Relaxed structures: I4/mmm HfH2(112) on R-3 TiNb3O6(11-20)

4 cells of HfH2(112) on 1 of TiNb3O6(11-20), with [11-1] along [1-10-1]; the film is strained by +4.3% and −0.8% in the plane and −1.8% along its normal. The learned potential PET-MAD placed the film on the substrate, for up to three pairs of terminations. DFT then relaxed up to 6 Å on each side of the interface, with the rest of the substrate held and the rest of the film rigid, and the same atoms of each slab alone.

The interface (56 H, 28 Hf, 36 Nb, 72 O and 12 Ti atoms), relaxed in r2SCAN+rVV10:
204
Lattice="6.6211 0 0 -2.814 9.9192 0 0 0 50.4" pbc="T T F"
O 2.512 0.909 7.232
O 1.617 8.69 7.506
Nb -0.182 9.089 8.116
O 5.279 1.693 8.403
Nb 3.208 1.742 8.826
O -2.184 9.149 8.875
Nb 2.32 9.608 9.041
O -0.492 7.216 9.198
O 1.321 2.225 9.495
Ti -0.485 2.444 9.96
Ti 4.434 7.396 10.034
O 2.553 7.796 10.079
Nb 1.523 0.353 10.469
O 4.136 2.78 10.454
Nb 0.635 8.173 10.711
O 6 0.802 10.843
O 4.378 5.816 11.029
O -0.228 3.726 11.339
O -1.42 8.397 11.424
Nb 3.983 0.871 11.451
Nb 4.492 4.095 12.14
O 2.092 1.29 12.188
O 0.537 6.533 12.243
O 1.296 9.048 12.513
O 2.55 4.132 12.836
Nb -1.512 6.695 12.855
Nb 0.425 4.649 13.071
O 4.376 2.223 13.176
O 3.193 7.095 13.424
Ti 2.365 2.249 13.773
Ti 1.442 7.67 13.773
O 0.615 2.825 14.122
O -0.58 7.708 14.371
Nb 3.376 5.268 14.461
Nb 5.327 3.217 14.719
O 1.246 5.788 14.705
O 2.501 0.842 15.004
O 3.274 3.381 15.303
Nb -0.699 5.839 15.408
O 1.723 8.639 15.353
O 3.988 6.239 16.145
Nb -0.212 9.04 16.09
O 5.251 1.579 16.195
O -0.597 4.118 16.494
Nb 3.197 1.743 16.779
O -2.157 9.091 16.793
Nb 2.335 9.611 17.037
O -0.33 7.17 17.128
O 1.289 2.135 17.376
Ti -0.461 2.71 17.725
Ti 4.268 7.209 17.725
O 2.518 7.784 18.074
O 4.138 2.749 18.323
Nb 1.473 0.308 18.413
O 5.964 0.829 18.657
Nb 0.61 8.176 18.671
O 4.404 5.801 18.956
O -0.181 3.68 19.305
O -1.444 8.341 19.255
Nb 4.019 0.879 19.36
Nb 4.506 4.08 20.042
O 2.084 1.28 20.097
O 0.533 6.538 20.147
O 1.306 9.078 20.446
O 2.561 4.131 20.745
Nb -1.52 6.703 20.731
Nb 0.431 4.651 20.989
O 4.387 2.211 21.079
O 3.193 7.095 21.328
Ti 2.365 2.249 21.677
Ti 1.442 7.67 21.677
O 0.615 2.825 22.026
O -0.58 7.708 22.274
Nb 3.376 5.268 22.365
Nb 5.327 3.217 22.623
O 1.246 5.788 22.609
O 2.501 0.842 22.908
O 3.274 3.381 23.207
Nb -0.699 5.839 23.312
O 1.723 8.639 23.257
O 3.988 6.239 24.049
Nb -0.212 9.04 23.994
O 5.251 1.579 24.099
O -0.597 4.118 24.398
Nb 3.197 1.743 24.682
O -2.157 9.091 24.696
Nb 2.335 9.611 24.941
O -0.33 7.17 25.031
O 1.289 2.135 25.28
Ti -0.461 2.71 25.629
Ti 4.268 7.209 25.629
O 2.518 7.792 25.974
O 4.131 2.747 26.237
Nb 1.47 0.313 26.327
O 5.965 0.819 26.564
Nb 0.601 8.179 26.553
O 4.407 5.8 26.858
O -0.192 3.667 27.194
O -1.444 8.339 27.164
Nb 4.02 0.869 27.272
Nb 4.517 4.069 27.944
O 2.113 1.259 28.049
O 0.552 6.486 27.952
O 1.331 9.085 28.362
O 2.5 4.135 28.571
Nb -1.54 6.696 28.644
Nb 0.397 4.619 28.898
O 4.393 2.128 29.012
O 3.169 7.072 29.23
Ti 1.332 7.508 29.353
Ti 2.407 2.465 29.48
O 0.619 2.771 29.908
O -0.444 7.674 30.12
Nb 3.398 5.241 30.263
Nb 5.321 3.212 30.496
O 1.279 5.755 30.468
Nb -0.691 5.89 31.198
O 3.315 3.193 31.327
O 3.992 6.472 31.779
O -0.304 4.051 32.038
H 1.612 1.629 33.322
H 5.036 1.646 33.273
Hf 3.323 2.821 33.444
H -1.209 8.81 33.401
H 2.128 8.798 33.37
H 1.752 4.04 33.508
H -1.077 6.418 33.55
H 1.973 6.428 33.489
Hf 3.791 7.487 33.488
Hf 0.024 2.907 33.654
H 4.923 3.961 33.72
Hf 0.456 7.679 33.843
Hf 1.602 0.296 34.923
Hf 4.947 0.31 34.905
H 3.297 1.523 35.023
H 3.74 8.981 35.041
H -0.017 1.487 35.118
H 3.454 3.959 35.134
Hf 1.895 5.217 35.115
H 0.162 4.046 35.22
Hf -1.463 5.228 35.171
H 3.563 6.445 35.159
H 0.438 9.102 35.154
H 0.255 6.382 35.263
H 1.647 1.482 36.682
H 4.949 1.484 36.672
Hf 3.335 2.734 36.747
Hf 3.586 7.765 36.735
H -1.331 9.015 36.683
H 1.994 9.036 36.673
Hf 0.032 2.728 36.784
H 1.726 3.975 36.755
H 5.02 3.96 36.772
H -1.415 6.525 36.773
H 1.911 6.497 36.755
Hf 0.308 7.755 36.777
Hf 1.491 0.293 38.346
Hf 4.802 0.293 38.346
H -0.131 1.514 38.343
H 3.18 1.514 38.343
H 0.053 4.032 38.348
H 3.363 4.032 38.348
Hf 1.739 5.252 38.346
Hf 5.05 5.252 38.346
H 0.118 6.474 38.343
H 3.428 6.474 38.343
H 0.301 8.991 38.348
H 3.612 8.991 38.348
H 1.463 1.526 39.946
H 4.774 1.526 39.946
Hf -0.165 2.778 39.905
Hf 3.145 2.778 39.905
H 1.541 4.037 39.95
H 4.851 4.037 39.95
H -1.599 6.486 39.946
H 1.711 6.486 39.946
Hf 0.083 7.738 39.905
Hf 3.393 7.738 39.905
H -1.522 8.997 39.95
H 1.789 8.997 39.95
H -0.333 1.428 41.446
H 2.977 1.428 41.446
H -0.114 4.135 41.449
H 3.197 4.135 41.449
H -0.085 6.387 41.446
H 3.226 6.387 41.446
H 0.134 9.094 41.449
H 3.445 9.094 41.449
Hf 1.309 0.304 41.631
Hf 4.619 0.304 41.631
Hf 1.557 5.263 41.631
Hf 4.868 5.263 41.631
Hf -0.273 2.781 42.801
Hf 3.037 2.781 42.801
Hf -0.025 7.741 42.801
Hf 3.286 7.741 42.801
H 1.377 1.606 43.232
H 4.688 1.606 43.232
H 1.408 3.961 43.224
H 4.719 3.961 43.224
H -1.685 6.566 43.232
H 1.626 6.566 43.232
H -1.654 8.92 43.224
H 1.657 8.92 43.224

The slab of R-3 TiNb3O6(11-20) alone (36 Nb, 72 O and 12 Ti atoms), relaxed in r2SCAN+rVV10:
120
Lattice="6.6211 0 0 -2.814 9.9192 0 0 0 38.4" pbc="T T F"
O 2.512 0.909 6.731
O 1.617 8.69 7.005
Nb -0.182 9.089 7.616
O 5.279 1.693 7.902
Nb 3.208 1.742 8.326
O -2.184 9.149 8.374
Nb 2.32 9.608 8.54
O -0.492 7.216 8.697
O 1.321 2.225 8.994
Ti -0.485 2.444 9.459
Ti 4.434 7.396 9.533
O 2.553 7.796 9.579
Nb 1.523 0.353 9.968
O 4.136 2.78 9.954
Nb 0.635 8.173 10.21
O 6 0.802 10.342
O 4.378 5.816 10.529
O -0.228 3.726 10.838
O -1.42 8.397 10.924
Nb 3.983 0.871 10.951
Nb 4.492 4.095 11.639
O 2.092 1.29 11.687
O 0.537 6.533 11.742
O 1.296 9.048 12.012
O 2.55 4.132 12.335
Nb -1.512 6.695 12.355
Nb 0.425 4.649 12.571
O 4.376 2.223 12.675
O 3.193 7.095 12.923
Ti 2.365 2.249 13.273
Ti 1.442 7.67 13.273
O 0.615 2.825 13.622
O -0.58 7.708 13.87
Nb 3.376 5.268 13.961
Nb 5.327 3.217 14.219
O 1.246 5.788 14.205
O 2.501 0.842 14.504
O 3.274 3.381 14.802
Nb -0.699 5.839 14.907
O 1.723 8.639 14.853
O 3.988 6.239 15.644
Nb -0.212 9.04 15.59
O 5.251 1.579 15.694
O -0.597 4.118 15.993
Nb 3.197 1.743 16.278
O -2.157 9.091 16.292
Nb 2.335 9.611 16.536
O -0.33 7.17 16.627
O 1.289 2.135 16.875
Ti -0.461 2.71 17.224
Ti 4.268 7.209 17.224
O 2.518 7.784 17.574
O 4.138 2.749 17.822
Nb 1.473 0.308 17.913
O 5.964 0.829 18.157
Nb 0.61 8.176 18.171
O 4.404 5.801 18.456
O -0.181 3.68 18.805
O -1.444 8.341 18.754
Nb 4.019 0.879 18.859
Nb 4.506 4.08 19.542
O 2.084 1.28 19.596
O 0.533 6.538 19.646
O 1.306 9.078 19.945
O 2.561 4.131 20.244
Nb -1.52 6.703 20.23
Nb 0.431 4.651 20.488
O 4.387 2.211 20.579
O 3.193 7.095 20.827
Ti 2.365 2.249 21.176
Ti 1.442 7.67 21.176
O 0.615 2.825 21.526
O -0.58 7.708 21.774
Nb 3.376 5.268 21.865
Nb 5.327 3.217 22.123
O 1.246 5.788 22.109
O 2.501 0.842 22.407
O 3.274 3.381 22.706
Nb -0.699 5.839 22.811
O 1.723 8.639 22.757
O 3.988 6.239 23.548
Nb -0.212 9.04 23.494
O 5.251 1.579 23.598
O -0.597 4.118 23.897
Nb 3.197 1.743 24.182
O -2.157 9.091 24.196
Nb 2.335 9.611 24.44
O -0.33 7.17 24.531
O 1.289 2.135 24.779
Ti -0.461 2.71 25.128
Ti 4.268 7.209 25.128
O 2.522 7.786 25.474
O 4.139 2.748 25.717
Nb 1.47 0.311 25.828
O 5.968 0.832 26.06
Nb 0.601 8.18 26.054
O 4.411 5.819 26.373
O -0.191 3.675 26.711
O -1.439 8.346 26.661
Nb 4.018 0.876 26.77
Nb 4.527 4.087 27.432
O 0.546 6.491 27.481
O 2.116 1.217 27.552
O 1.33 9.083 27.852
O 2.503 4.118 28.03
Nb -1.535 6.71 28.177
O 4.369 2.203 28.432
Nb 0.4 4.618 28.426
O 3.185 7.112 28.791
Ti 2.363 2.509 28.949
Ti 1.316 7.504 28.866
O 0.575 2.762 29.404
O -0.389 7.673 29.667
Nb 3.409 5.307 29.856
O 1.289 5.748 29.984
Nb 5.304 3.242 30.09
O 3.239 3.278 30.463
Nb -0.717 5.794 30.771
O 4.092 6.207 31.395
O -0.584 4.06 31.664

The strained slab of I4/mmm HfH2(112) alone (56 H and 28 Hf atoms), relaxed in r2SCAN+rVV10:
84
Lattice="6.6211 0 0 -2.814 9.9192 0 0 0 23.04" pbc="T T F"
H 1.761 1.597 6.614
H 5.071 1.597 6.613
H 1.796 3.928 6.61
H 5.107 3.928 6.61
H -1.301 6.557 6.613
H 2.009 6.557 6.614
H -1.266 8.887 6.61
H 2.045 8.887 6.61
Hf 0.133 2.763 6.96
Hf 3.444 2.763 6.96
Hf 0.382 7.723 6.96
Hf 3.692 7.723 6.96
Hf 1.607 0.282 8.204
Hf 4.918 0.282 8.204
Hf -1.455 5.242 8.204
Hf 1.855 5.242 8.204
H -0.021 1.459 8.364
H 3.289 1.459 8.364
H 0.17 4.07 8.366
H 3.481 4.07 8.366
H 0.227 6.418 8.364
H 3.538 6.418 8.364
H 0.419 9.029 8.366
H 3.729 9.029 8.366
H 1.61 1.5 9.904
H 4.921 1.5 9.904
Hf -0.011 2.764 9.94
Hf 3.3 2.764 9.94
H 1.698 4.034 9.905
H 5.009 4.034 9.905
H -1.452 6.46 9.904
H 1.859 6.46 9.904
Hf 0.237 7.724 9.94
Hf 3.548 7.724 9.94
H -1.364 8.993 9.905
H 1.946 8.993 9.905
Hf 1.454 0.29 11.522
Hf 4.765 0.29 11.522
H -0.167 1.512 11.519
H 3.143 1.512 11.519
H 0.016 4.029 11.524
H 3.327 4.029 11.524
Hf 1.703 5.25 11.522
Hf 5.013 5.25 11.522
H 0.081 6.471 11.519
H 3.391 6.471 11.519
H 0.264 8.988 11.524
H 3.575 8.988 11.524
H 1.426 1.523 13.122
H 4.737 1.523 13.122
Hf -0.202 2.775 13.081
Hf 3.108 2.775 13.081
H 1.504 4.035 13.126
H 4.814 4.035 13.126
H -1.636 6.483 13.122
H 1.675 6.483 13.122
Hf 0.046 7.735 13.081
Hf 3.357 7.735 13.081
H -1.558 8.994 13.126
H 1.752 8.994 13.126
H -0.37 1.425 14.623
H 2.94 1.425 14.623
H -0.151 4.132 14.626
H 3.16 4.132 14.626
H -0.122 6.385 14.623
H 3.189 6.385 14.623
H 0.098 9.092 14.626
H 3.408 9.092 14.626
Hf 1.272 0.301 14.807
Hf 4.583 0.301 14.807
Hf 1.521 5.261 14.807
Hf 4.831 5.261 14.807
Hf -0.31 2.779 15.977
Hf 3.001 2.779 15.977
Hf -0.062 7.738 15.977
Hf 3.249 7.738 15.977
H 1.341 1.603 16.409
H 4.651 1.603 16.409
H 1.372 3.958 16.4
H 4.682 3.958 16.4
H -1.722 6.563 16.409
H 1.589 6.563 16.409
H -1.69 8.918 16.4
H 1.62 8.918 16.4
